Relaxed point defects in ThMg2S4 (Pnma)

Each is one defect in a periodic cell, named by the atoms that it adds and removes. Nearby atoms may have rearranged, and its site needn't be the most stable one. Unless it was free, the lattice is the bulk crystal's, which may come from another functional.

Mg in place of one S atom (Mg25S47Th12, charge +3, atomic moments summing to 0.3 μB), loosely relaxed in r2SCAN:
84
Lattice="11.3416 0 0 0 11.5509 0 0 0 13.1974" pbc="T T T"
S 7.129 0.942 0.431
S 7.115 4.825 0.5
S 7.113 8.56 0.599
S 10.273 0.951 0.998
S 10.278 4.804 0.985
S 10.273 8.673 0.989
Mg 4.782 0.977 1.376
Mg 4.775 4.802 1.431
Mg 0.708 2.878 1.483
Mg 0.737 6.734 1.486
Mg 4.774 8.563 1.513
Mg 0.709 10.591 1.49
Th 8.436 2.882 2.156
Th 8.515 6.698 2.213
S 2.39 0.95 2.307
S 2.388 4.807 2.328
S 2.386 8.66 2.327
Th 8.491 10.576 2.251
S 5.392 2.878 2.834
S 5.361 10.576 2.806
S 5.346 6.677 2.921
S 11.05 2.891 3.722
S 11.047 6.734 3.73
S 11.051 10.574 3.737
S 8.059 0.958 4.272
S 8.068 4.788 4.269
S 8.056 8.655 4.287
Th 2.751 2.885 4.41
Th 2.755 10.577 4.425
Th 2.789 6.734 4.46
Mg 10.485 0.973 5.14
Mg 6.385 2.915 5.111
Mg 6.399 6.706 5.124
Mg 6.345 10.579 5.1
Mg 10.467 4.814 5.183
Mg 10.467 8.639 5.193
S 4.628 0.959 5.508
S 4.619 4.774 5.638
S 4.641 8.683 5.612
S 1.471 0.964 6.124
S 1.465 4.82 6.109
S 1.472 8.662 6.124
S 9.916 2.945 7.011
S 9.898 10.561 7
S 9.905 6.742 7.072
S 6.739 2.848 7.649
S 6.755 6.733 7.588
S 6.719 10.698 7.702
Mg 4.77 1.297 7.869
Mg 0.91 2.943 7.948
Mg 0.902 10.587 7.907
Mg 0.897 6.741 7.994
Mg 4.928 8.444 8.037
Mg 4.964 4.858 8.097
Th 8.757 0.995 8.57
Th 8.599 4.826 8.742
Th 8.643 8.663 8.694
S 3.326 10.626 8.92
S 3.271 2.935 8.974
S 3.273 6.745 8.986
S 0.268 0.967 9.423
S 0.287 4.817 9.461
S 0.309 8.711 9.455
Mg 5.544 10.912 9.894
S 5.988 4.816 10.341
S 6.057 8.641 10.327
S 8.878 2.817 10.785
S 8.961 6.763 10.831
S 8.874 10.675 10.783
Th 2.683 1.02 11.039
Th 2.932 4.837 11.103
Th 2.842 8.676 11.066
Mg 10.512 0.993 11.717
Mg 10.612 4.853 11.712
Mg 10.619 8.628 11.72
Mg 6.645 3.033 11.936
Mg 6.609 6.679 11.865
S 1.008 2.929 12.203
S 1.057 6.754 12.204
S 1.06 10.585 12.219
Mg 6.907 10.358 12.266
S 4.411 10.755 12.344
S 4.255 2.81 12.602
S 4.234 6.79 12.708

Mg in place of one Th atom (Mg25S48Th11, charge -2), loosely relaxed in r2SCAN:
84
Lattice="11.3416 0 0 0 11.5509 0 0 0 13.1974" pbc="T T T"
S 7.105 0.963 0.501
S 7.117 4.808 0.492
S 7.118 8.668 0.494
S 10.268 0.963 0.98
S 10.271 4.814 0.978
S 10.269 8.661 0.979
Mg 4.753 0.962 1.407
Mg 4.75 4.81 1.386
Mg 4.75 8.666 1.386
Mg 0.697 2.89 1.493
Mg 0.689 6.738 1.488
Mg 0.695 10.586 1.493
Th 8.425 2.893 2.144
Th 8.413 6.733 2.137
Th 8.425 10.59 2.145
S 2.366 0.961 2.367
S 2.359 4.812 2.372
S 2.358 8.667 2.368
S 5.347 6.737 2.847
S 5.335 2.891 2.874
S 5.336 10.583 2.873
S 10.998 2.881 3.737
S 10.996 6.738 3.744
S 10.997 10.594 3.737
S 8.027 0.964 4.223
S 8.033 4.816 4.243
S 8.034 8.658 4.239
Th 2.752 2.874 4.474
Th 2.721 6.744 4.465
Th 2.751 10.596 4.476
Mg 6.36 2.893 5.123
Mg 6.346 6.738 5.118
Mg 6.362 10.582 5.123
Mg 10.409 4.798 5.236
Mg 10.408 8.677 5.237
Mg 10.382 0.962 5.265
S 4.595 0.96 5.627
S 4.557 4.84 5.584
S 4.559 8.636 5.586
S 1.44 0.963 6.097
S 1.423 4.812 6.112
S 1.422 8.666 6.114
S 9.933 2.84 7.097
S 9.89 6.738 7.104
S 9.932 10.637 7.096
S 6.695 2.98 7.537
S 6.694 10.497 7.537
S 6.725 6.739 7.575
Mg 0.941 2.917 8.003
Mg 0.887 6.739 8.026
Mg 0.94 10.561 8.004
Mg 5.234 0.964 8.085
Mg 4.992 4.796 8.076
Mg 4.991 8.681 8.077
Th 8.547 4.7 8.727
Th 8.546 8.778 8.726
Mg 9.442 0.964 8.798
S 3.31 2.932 8.958
S 3.299 6.739 8.955
S 3.31 10.547 8.959
S 0.494 0.963 9.486
S 0.348 4.811 9.477
S 0.347 8.667 9.478
S 5.774 0.964 10.432
S 5.986 4.813 10.356
S 5.987 8.666 10.356
S 8.982 2.81 10.791
S 8.963 6.739 10.812
S 8.981 10.666 10.792
Th 2.997 0.963 11.056
Th 2.91 4.819 11.057
Th 2.91 8.656 11.056
Mg 10.632 0.962 11.684
Mg 6.595 2.859 11.749
Mg 10.592 4.771 11.679
Mg 10.592 8.705 11.68
Mg 6.595 10.62 11.749
Mg 6.603 6.739 11.778
S 1.078 2.894 12.231
S 1.058 6.739 12.221
S 1.079 10.584 12.232
S 4.245 6.739 12.719
S 4.241 2.931 12.762
S 4.241 10.547 12.762

Th in place of one S atom (Mg24S47Th13, charge +2, atomic moments summing to 1.1 μB), loosely relaxed in r2SCAN:
84
Lattice="11.3416 0 0 0 11.5509 0 0 0 13.1974" pbc="T T T"
S 7.067 4.715 0.442
S 7.076 8.734 0.424
S 7.067 0.969 0.506
S 10.28 0.962 0.947
S 10.287 4.798 0.999
S 10.278 8.691 1.01
Mg 4.704 0.952 1.325
Mg 4.743 4.813 1.335
Mg 4.747 8.644 1.337
Mg 0.751 2.832 1.428
Mg 0.735 6.763 1.445
Mg 0.743 10.638 1.467
Th 8.371 6.732 1.943
Th 8.498 2.89 2.038
S 2.358 4.834 2.115
Th 8.461 10.595 2.067
S 2.373 8.659 2.179
S 2.395 0.967 2.299
S 5.418 6.722 2.783
S 5.419 10.614 3.029
S 5.306 2.766 3.116
S 11.119 6.735 3.727
S 11.133 2.861 3.788
S 11.181 10.656 3.821
S 8.227 1.005 4.101
S 8.208 4.931 4.125
S 8.254 8.518 4.111
Th 2.554 3.145 4.312
Th 2.719 10.439 4.324
Th 2.56 6.701 4.379
Mg 6.418 3.803 5.109
Mg 6.259 6.677 5.068
Mg 6.428 9.549 5.094
Th 5.741 0.864 5.223
Mg 10.522 8.661 5.244
Mg 10.359 0.963 5.279
Mg 10.48 4.851 5.264
S 4.442 4.962 5.679
S 4.45 8.44 5.66
S 3.064 1.062 6.151
S 1.435 8.703 6.234
S 1.394 4.802 6.276
S 9.88 2.847 7.016
S 9.889 10.636 7.018
S 9.854 6.747 7.056
S 6.557 2.779 7.326
S 6.598 10.631 7.299
S 6.706 6.721 7.52
Mg 0.855 6.75 7.996
Mg 0.829 3.04 8.143
Mg 4.859 4.914 8.119
Mg 4.852 8.56 8.103
Mg 0.84 10.445 8.13
Mg 4.641 1.041 8.282
Th 8.44 0.956 8.695
Th 8.548 4.793 8.739
Th 8.539 8.691 8.726
S 3.223 6.741 9.036
S 3.233 10.56 9.049
S 3.214 2.963 9.08
S 0.345 0.964 9.355
S 0.191 4.893 9.517
S 0.205 8.602 9.513
S 6.004 8.721 10.244
S 5.972 0.956 10.278
S 6.011 4.76 10.261
S 8.941 2.854 10.828
S 8.941 10.62 10.831
S 8.903 6.741 10.861
Th 2.823 0.968 11.145
Th 2.833 4.831 11.148
Th 2.838 8.665 11.122
Mg 10.574 0.957 11.604
Mg 6.521 6.746 11.635
Mg 10.524 4.812 11.719
Mg 10.527 8.683 11.722
Mg 6.566 2.865 11.759
Mg 6.567 10.601 11.761
S 0.996 2.875 12.173
S 1.006 6.756 12.207
S 1.006 10.609 12.191
S 4.255 6.745 12.678
S 4.233 10.595 12.748
S 4.231 2.878 12.755

Th in place of one S atom (Mg24S47Th13, charge +4), loosely relaxed in r2SCAN:
84
Lattice="11.3416 0 0 0 11.5509 0 0 0 13.1974" pbc="T T T"
S 7.166 0.941 0.485
S 7.124 4.894 0.596
S 7.123 8.545 0.632
S 10.287 0.956 1.002
S 10.272 4.8 1.019
S 10.273 8.646 1.029
Mg 4.805 0.986 1.349
Mg 0.686 2.879 1.491
Mg 4.816 4.878 1.525
Mg 0.751 6.714 1.503
Mg 4.788 8.547 1.54
Mg 0.694 10.584 1.48
S 2.399 0.957 2.236
Th 8.447 2.875 2.216
S 2.412 4.823 2.308
Th 8.541 6.712 2.28
S 2.392 8.633 2.319
Th 8.498 10.581 2.251
S 5.398 2.885 2.842
S 5.373 10.577 2.8
S 5.358 6.713 3.006
S 11.097 2.897 3.74
S 11.103 10.571 3.737
S 11.097 6.729 3.753
S 8.059 0.952 4.319
Th 2.791 2.903 4.322
S 8.081 4.78 4.324
S 8.082 8.666 4.314
Th 2.784 10.558 4.325
Th 2.809 6.729 4.51
Mg 10.469 0.962 5.085
Mg 6.369 10.537 5.108
Mg 6.39 2.889 5.193
Mg 10.507 4.84 5.204
Mg 6.431 6.715 5.187
Mg 10.501 8.627 5.203
S 4.646 0.946 5.396
S 4.641 8.703 5.633
S 4.661 4.736 5.669
S 1.45 0.967 6.132
S 1.517 4.796 6.131
S 1.501 8.674 6.135
S 9.94 3.032 6.942
S 9.938 10.503 6.917
S 9.903 6.744 7.091
Mg 3.471 0.992 7.412
S 6.743 6.752 7.637
S 6.743 10.697 7.656
S 6.69 2.691 7.845
Mg 0.853 10.503 7.95
Mg 0.877 2.991 7.988
Mg 0.893 6.753 8.016
Mg 4.972 4.819 8.111
Mg 4.952 8.53 8.072
Th 8.852 1.005 8.397
Th 8.575 4.82 8.728
Th 8.614 8.696 8.693
S 3.283 6.75 8.999
S 3.34 10.679 8.991
S 3.405 2.734 9.064
S 0.224 0.958 9.432
S 0.339 4.822 9.495
S 0.264 8.698 9.494
Th 5.696 0.549 9.869
S 5.969 8.871 10.324
S 5.988 4.885 10.361
S 8.565 10.896 10.688
S 8.852 2.832 10.772
S 8.935 6.782 10.842
Th 2.967 4.8 11.1
Th 2.894 8.653 11.102
Th 2.484 0.954 11.201
Mg 10.326 0.964 11.712
Mg 10.619 4.861 11.735
Mg 6.586 6.827 11.821
Mg 10.691 8.43 11.785
Mg 6.785 3.268 12.058
S 1.113 6.697 12.241
S 0.949 10.444 12.236
S 1.015 3.019 12.256
Mg 6.801 10.302 12.301
S 4.427 2.626 12.371
S 4.383 10.818 12.355
S 4.262 6.776 12.741

Th in place of one S atom (Mg24S47Th13, charge +6), loosely relaxed in r2SCAN:
84
Lattice="11.3416 0 0 0 11.5509 0 0 0 13.1974" pbc="T T T"
S 7.132 0.97 0.412
S 7.118 4.875 0.559
S 7.117 8.519 0.643
S 10.274 0.957 1.027
S 10.273 4.816 1.028
S 10.28 8.683 1.017
Mg 4.807 1.018 1.388
Mg 0.687 2.897 1.508
Mg 4.802 4.79 1.481
Mg 0.755 6.731 1.508
Mg 0.712 10.585 1.484
Mg 4.798 8.492 1.603
S 2.399 0.951 2.237
Th 8.435 2.888 2.204
S 2.407 4.814 2.292
Th 8.55 6.702 2.279
S 2.398 8.631 2.329
Th 8.528 10.574 2.271
S 5.366 10.578 2.755
S 5.42 2.869 2.879
S 5.347 6.624 3
S 11.097 2.914 3.74
S 11.107 6.741 3.743
S 11.122 10.564 3.739
S 8.059 0.943 4.308
Th 2.799 2.899 4.31
S 8.088 4.766 4.317
S 8.088 8.655 4.298
Th 2.777 10.55 4.346
Th 2.812 6.709 4.494
Mg 10.481 0.97 5.025
Mg 6.356 10.503 5.011
Mg 6.39 2.819 5.2
Mg 10.518 4.86 5.177
Mg 6.441 6.648 5.171
Mg 10.515 8.622 5.179
S 4.646 0.904 5.453
S 4.651 8.662 5.588
S 4.692 4.652 5.732
S 1.436 0.999 6.137
S 1.523 4.805 6.135
S 1.509 8.665 6.145
S 9.88 3.084 6.931
S 9.962 10.521 6.9
S 9.903 6.718 7.075
Mg 3.429 1.185 7.435
S 6.851 10.493 7.498
S 6.756 6.693 7.635
Mg 0.882 10.511 7.887
Mg 0.853 3.105 7.991
Mg 0.888 6.774 7.995
Mg 4.968 8.392 7.995
S 6.657 2.389 8.066
Mg 4.885 4.857 8.162
Th 9.067 1.039 8.392
Th 8.712 8.617 8.641
Th 8.544 4.81 8.806
S 3.306 10.733 8.913
S 3.262 6.793 9.017
S 3.278 2.878 9.12
S 0.287 0.987 9.451
S 0.268 4.895 9.512
S 0.269 8.743 9.496
Th 5.811 11.55 9.672
S 5.993 8.848 10.293
S 5.98 4.873 10.368
S 8.576 10.895 10.657
S 8.904 2.878 10.818
S 8.921 6.819 10.857
Th 2.856 8.697 11.092
Th 2.922 4.891 11.166
Th 2.474 1.107 11.265
Mg 10.337 1.046 11.762
Mg 10.551 4.899 11.753
Mg 10.665 8.487 11.787
Mg 6.608 6.752 11.896
Mg 6.716 3.192 12.033
S 1.086 6.771 12.24
S 0.981 10.553 12.216
S 4.437 10.917 12.225
S 0.931 3.04 12.252
Mg 6.862 10.326 12.412
S 4.286 2.826 12.586
S 4.248 6.877 12.713

Th in place of one S atom (Mg24S47Th13, charge +3, atomic moments summing to 0.6 μB), loosely relaxed in r2SCAN:
84
Lattice="11.3416 0 0 0 11.5509 0 0 0 13.1974" pbc="T T T"
S 7.065 4.722 0.442
S 7.066 8.75 0.442
S 7.061 0.964 0.521
S 10.288 0.963 0.938
S 10.292 4.791 1.006
S 10.288 8.68 1.006
Mg 4.696 0.961 1.337
Mg 4.74 4.83 1.324
Mg 4.742 8.65 1.329
Mg 0.748 2.826 1.424
Mg 0.732 6.736 1.44
Mg 0.748 10.647 1.423
Th 8.368 6.73 1.944
Th 8.493 2.896 2.019
Th 8.492 10.585 2.014
S 2.366 4.819 2.149
S 2.364 8.654 2.14
S 2.384 0.963 2.307
S 5.398 6.737 2.787
S 5.338 2.775 3.141
S 5.343 10.69 3.136
S 11.121 6.738 3.726
S 11.16 2.839 3.801
S 11.162 10.637 3.799
S 8.301 0.96 4.053
S 8.226 4.933 4.107
S 8.233 8.539 4.097
Th 2.578 3.115 4.295
Th 2.574 10.351 4.293
Th 2.545 6.745 4.386
Mg 6.41 3.899 5.123
Mg 6.234 6.732 5.066
Mg 6.421 9.565 5.124
Th 5.912 0.954 5.256
Mg 10.377 0.963 5.313
Mg 10.483 4.839 5.259
Mg 10.486 8.638 5.26
S 4.417 4.991 5.678
S 4.419 8.489 5.68
S 3.244 0.96 6.075
S 1.401 4.775 6.25
S 1.401 8.696 6.256
S 9.889 2.847 7.015
S 9.894 10.63 7.012
S 9.844 6.738 7.053
S 6.612 2.809 7.315
S 6.618 10.656 7.317
S 6.697 6.739 7.511
Mg 0.844 6.74 7.995
Mg 4.84 4.943 8.116
Mg 4.841 8.551 8.117
Mg 0.811 3.048 8.164
Mg 0.816 10.43 8.165
Mg 4.656 0.98 8.297
Th 8.462 0.959 8.714
Th 8.543 4.789 8.738
Th 8.542 8.692 8.738
S 3.215 2.936 9.046
S 3.209 6.741 9.034
S 3.219 10.549 9.049
S 0.33 0.964 9.349
S 0.189 4.899 9.518
S 0.187 8.58 9.519
S 5.997 4.753 10.247
S 5.997 8.724 10.249
S 5.979 0.963 10.283
S 8.94 2.862 10.838
S 8.941 10.616 10.842
S 8.891 6.737 10.865
Th 2.827 0.966 11.143
Th 2.835 4.821 11.128
Th 2.836 8.656 11.13
Mg 10.577 0.964 11.601
Mg 6.507 6.737 11.62
Mg 10.525 4.81 11.721
Mg 10.524 8.666 11.722
Mg 6.56 2.872 11.758
Mg 6.56 10.605 11.758
S 1.002 2.872 12.168
S 1.011 6.739 12.207
S 1.003 10.607 12.167
S 4.252 6.737 12.677
S 4.23 2.879 12.759
S 4.231 10.598 12.759

Th in place of one S atom (Mg24S47Th13, charge +5, atomic moments summing to 0.6 μB), loosely relaxed in r2SCAN:
84
Lattice="11.3416 0 0 0 11.5509 0 0 0 13.1974" pbc="T T T"
S 7.146 0.953 0.441
S 7.12 4.888 0.579
S 7.12 8.531 0.638
S 10.278 0.956 1.009
S 10.273 4.806 1.017
S 10.275 8.658 1.023
Mg 4.804 1.005 1.369
Mg 0.686 2.886 1.496
Mg 4.815 4.845 1.515
Mg 0.754 6.717 1.508
Mg 0.7 10.584 1.481
Mg 4.791 8.532 1.563
S 2.398 0.955 2.238
Th 8.439 2.882 2.208
S 2.413 4.819 2.299
Th 8.547 6.707 2.281
S 2.395 8.635 2.321
Th 8.509 10.577 2.257
S 5.369 10.582 2.783
S 5.411 2.878 2.865
S 5.354 6.685 3.001
S 11.093 2.906 3.736
S 11.101 6.734 3.75
S 11.105 10.569 3.735
S 8.055 0.95 4.307
Th 2.798 2.903 4.317
S 8.084 4.776 4.325
S 8.083 8.663 4.311
Th 2.782 10.558 4.331
Th 2.814 6.722 4.505
Mg 10.465 0.968 5.052
Mg 6.36 10.529 5.065
Mg 6.393 2.87 5.212
Mg 10.514 4.847 5.191
Mg 6.433 6.697 5.181
Mg 10.506 8.626 5.191
S 4.642 0.934 5.441
S 4.646 8.693 5.62
S 4.671 4.72 5.688
S 1.429 0.977 6.119
S 1.522 4.8 6.132
S 1.503 8.671 6.14
S 9.938 3.054 6.945
S 9.937 10.516 6.913
S 9.904 6.738 7.09
Mg 3.405 1.045 7.422
S 6.746 6.741 7.644
S 6.791 10.645 7.591
S 6.709 2.632 7.892
Mg 0.849 10.496 7.922
Mg 0.878 3.037 7.988
Mg 0.895 6.759 8.009
Mg 4.942 8.469 8.046
Mg 4.96 4.799 8.124
Th 8.948 1.029 8.398
Th 8.655 8.669 8.676
Th 8.565 4.826 8.751
S 3.317 10.665 8.946
S 3.28 6.762 9.015
S 3.38 2.767 9.087
S 0.261 0.968 9.436
S 0.335 4.848 9.507
S 0.262 8.71 9.498
Th 5.734 0.278 9.797
S 5.978 8.908 10.304
S 5.982 4.887 10.369
S 8.579 10.898 10.677
S 8.874 2.853 10.782
S 8.926 6.799 10.844
Th 2.958 4.833 11.125
Th 2.87 8.657 11.109
Th 2.488 1.006 11.23
Mg 10.331 0.999 11.729
Mg 10.591 4.868 11.736
Mg 10.678 8.444 11.788
Mg 6.598 6.803 11.856
Mg 6.752 3.238 12.047
S 0.98 3.011 12.248
S 1.102 6.718 12.242
S 0.957 10.488 12.223
S 4.39 10.833 12.328
Mg 6.831 10.309 12.355
S 4.358 2.711 12.476
S 4.257 6.817 12.725

Th in place of one Mg atom (Mg23S48Th13, charge +2), loosely relaxed in r2SCAN:
84
Lattice="11.3416 0 0 0 11.5509 0 0 0 13.1974" pbc="T T T"
S 7.298 0.961 0.426
S 7.116 4.786 0.482
S 7.116 8.684 0.485
S 10.368 0.961 1.028
S 10.29 4.827 0.983
S 10.288 8.646 0.984
Th 4.726 0.961 1.324
Mg 4.752 4.911 1.359
Mg 4.752 8.557 1.362
Mg 0.709 2.978 1.497
Mg 0.723 6.736 1.502
Mg 0.708 10.495 1.495
Th 8.399 6.731 2.128
Th 8.537 2.91 2.171
Th 8.537 10.569 2.171
S 2.396 4.79 2.39
S 2.396 8.68 2.388
S 2.249 0.96 2.527
S 5.398 3.009 2.896
S 5.367 6.733 2.881
S 5.395 10.462 2.894
S 11.032 6.736 3.739
S 11.027 2.901 3.766
S 11.03 10.569 3.765
S 8.033 0.961 4.227
S 8.05 4.814 4.245
S 8.052 8.658 4.241
Th 2.748 6.738 4.473
Th 2.689 2.902 4.593
Th 2.689 10.564 4.591
Mg 6.386 6.736 5.12
Mg 10.401 0.96 5.22
Mg 6.414 2.906 5.158
Mg 10.415 4.838 5.214
Mg 10.416 8.633 5.214
Mg 6.414 10.567 5.155
S 4.594 0.958 5.593
S 4.592 4.805 5.615
S 4.594 8.664 5.615
S 1.397 0.96 6.18
S 1.414 4.834 6.154
S 1.416 8.638 6.155
S 9.881 2.889 7.077
S 9.887 6.736 7.082
S 9.882 10.584 7.077
S 6.722 2.887 7.598
S 6.731 6.739 7.574
S 6.722 10.59 7.597
Mg 0.867 2.899 8.013
Mg 0.887 6.737 7.998
Mg 0.868 10.574 8.013
Mg 4.988 0.962 8.075
Mg 4.971 4.825 8.073
Mg 4.971 8.649 8.072
Th 8.574 0.962 8.73
Th 8.576 4.814 8.729
Th 8.577 8.662 8.727
S 3.281 2.895 8.903
S 3.285 6.735 8.915
S 3.282 10.579 8.902
S 0.292 0.961 9.468
S 0.313 4.82 9.466
S 0.314 8.654 9.466
S 5.993 0.962 10.34
S 5.971 4.836 10.316
S 5.97 8.642 10.318
S 8.989 2.889 10.829
S 8.961 6.738 10.833
S 8.988 10.584 10.828
Th 2.802 0.961 10.896
Th 2.862 4.836 10.996
Th 2.865 8.635 10.994
Mg 10.619 0.96 11.738
Mg 6.629 2.938 11.71
Mg 10.618 4.821 11.704
Mg 10.619 8.653 11.703
Mg 6.628 10.539 11.712
Mg 6.582 6.738 11.785
S 1.08 2.887 12.213
S 1.055 6.737 12.212
S 1.079 10.585 12.211
S 4.227 2.918 12.619
S 4.221 10.558 12.619
S 4.22 6.737 12.695
